Relaxed point defects in InAlAs2 (P-4m2)

Each is one defect in a periodic cell, named by the atoms that it adds and removes. Nearby atoms may have rearranged, and its site needn't be the most stable one. Unless it was free, the lattice is the bulk crystal's, which may come from another functional.

One Al vacancy (Al44As90In45, net moment 1 μB), relaxed in r2SCAN:
179
Lattice="8.3209 -4.1604 0 4.1604 8.3209 0 0 0 53.1614" pbc="T T T"
In 8.274 -4.118 0.043
In 4.114 0.041 0.043
In 8.274 0.045 0.044
In 4.111 4.206 0.045
In 8.274 4.205 0.045
As 4.103 -2.035 1.635
As 8.264 -2.035 1.631
As 4.106 2.124 1.63
As 8.264 2.126 1.635
As 4.092 6.288 1.635
In 6.185 -2.027 3.227
In 2.024 2.139 3.22
In 6.182 2.128 3.226
In 10.335 2.148 3.239
In 6.174 6.292 3.219
As 1.999 0.056 4.8
As 6.185 0.051 4.82
As 10.335 0.059 4.813
As 6.167 4.212 4.811
As 10.315 4.23 4.835
In 8.248 -4.074 6.409
In 4.083 0.043 6.379
In 8.265 0.059 6.418
In 4.09 4.225 6.408
In 8.223 4.246 6.428
As 4.003 -1.989 8.026
As 8.243 -2.01 8.015
As 4.067 2.119 7.963
As 8.276 2.155 8
As 4.105 6.315 7.986
In 6.158 2.129 9.523
In 6.11 -2.026 9.558
In 2.027 2.091 9.602
In 10.366 2.18 9.59
In 6.1 6.408 9.688
As 6.16 0.065 11.139
As 10.334 0.058 11.125
As 6.151 4.2 11.119
As 10.424 4.255 11.187
As 1.744 0.158 11.353
In 4.014 0.021 12.621
In 8.271 4.081 12.621
In 8.266 -0.316 12.712
In 4.085 4.336 12.7
In 7.967 -3.378 13.17
As 8.352 1.925 14.208
As 8.25 6.207 14.2
As 4.15 6.496 14.227
As 4.24 2.13 14.277
Al 6.237 -2.295 15.382
As 2.088 2.054 15.475
Al 6.211 6.24 15.548
Al 6.345 2.02 15.613
Al 10.438 2.025 15.551
As 6.351 -0.165 16.827
As 6.312 4.139 16.938
As 2.194 -0.001 16.981
As 2.188 4.079 16.972
As 10.434 4.082 16.959
Al 4.315 -0.075 18.289
Al 8.365 -0.101 18.282
Al 0.046 -0.022 18.302
Al 4.282 4.084 18.332
Al 8.373 4.121 18.323
As 8.385 2.003 19.647
As 8.381 -2.136 19.699
As 4.258 2 19.677
As 4.234 6.197 19.659
As 8.385 6.193 19.692
Al 2.16 2.016 21.045
Al 10.464 2.025 21.031
Al 6.301 -2.133 21.068
Al 6.324 2.016 21.056
Al 6.304 6.197 21.055
As 2.14 -0.05 22.429
As 6.305 -0.053 22.435
As 2.151 4.106 22.406
As 6.307 4.108 22.415
As 10.457 4.099 22.418
Al 8.39 -0.051 23.794
Al 4.22 -0.047 23.804
Al 4.224 4.111 23.79
Al 8.38 4.112 23.797
Al 4.216 8.272 23.797
As 8.376 -2.128 25.166
As 4.214 2.036 25.167
As 8.377 2.032 25.165
As 4.215 6.192 25.164
As 8.375 6.193 25.168
Al 6.293 -2.121 26.542
Al 2.132 2.038 26.543
Al 6.294 2.038 26.541
Al 10.454 2.038 26.541
Al 6.292 6.198 26.542
As 2.126 -0.041 27.911
As 6.286 -0.04 27.912
As 2.125 4.12 27.912
As 6.287 4.119 27.911
As 10.448 4.12 27.911
Al 4.204 -0.035 29.287
Al 8.364 -0.035 29.287
Al 4.204 4.125 29.287
Al 8.365 4.125 29.286
Al 4.204 8.286 29.287
As 8.358 -2.114 30.657
As 4.197 2.047 30.657
As 8.358 2.047 30.657
As 4.198 6.207 30.656
As 8.358 6.207 30.657
Al 6.276 -2.109 32.032
Al 2.115 2.052 32.032
Al 6.276 2.052 32.032
Al 10.436 2.052 32.032
Al 6.276 6.212 32.032
As 2.109 -0.027 33.402
As 6.269 -0.027 33.402
As 2.109 4.134 33.402
As 6.269 4.134 33.402
As 10.43 4.134 33.402
Al 4.187 -0.021 34.778
Al 8.347 -0.021 34.778
Al 4.187 4.139 34.778
Al 8.347 4.139 34.778
Al 4.187 8.3 34.778
As 8.341 -2.1 36.148
As 4.18 2.061 36.148
As 8.341 2.061 36.148
As 4.18 6.221 36.148
As 8.341 6.221 36.148
Al 6.259 -2.095 37.525
Al 2.098 2.066 37.525
Al 6.258 2.066 37.525
Al 10.419 2.066 37.525
Al 6.259 6.226 37.525
As 2.091 -0.013 38.873
As 6.252 -0.013 38.873
As 2.091 4.148 38.873
As 6.252 4.148 38.873
As 10.412 4.148 38.873
In 0.009 -0.004 40.482
In 4.17 -0.004 40.482
In 8.33 -0.004 40.482
In 4.17 4.156 40.482
In 8.33 4.157 40.482
As 8.317 -2.082 42.067
As 4.157 2.078 42.067
As 8.317 2.078 42.067
As 4.157 6.239 42.067
As 8.317 6.239 42.067
In 6.235 -2.072 43.66
In 2.074 2.088 43.66
In 6.235 2.088 43.66
In 10.395 2.088 43.66
In 6.235 6.249 43.66
As 2.063 0.01 45.248
As 6.224 0.01 45.248
As 10.383 0.01 45.248
As 6.223 4.17 45.248
As 10.384 4.17 45.248
In 8.301 -4.141 46.842
In 4.141 0.02 46.842
In 8.301 0.02 46.842
In 4.141 4.18 46.842
In 8.302 4.18 46.842
As 4.13 -2.059 48.43
As 8.29 -2.059 48.43
As 4.13 2.102 48.43
As 8.289 2.102 48.431
As 4.129 6.262 48.43
In 6.208 -2.049 50.024
In 2.047 2.111 50.023
In 6.207 2.113 50.025
In 10.368 2.112 50.024
In 6.208 6.272 50.023
As 2.036 0.032 51.612
As 6.196 0.034 51.612
As 10.356 0.033 51.611
As 6.195 4.196 51.614
As 10.356 4.194 51.612
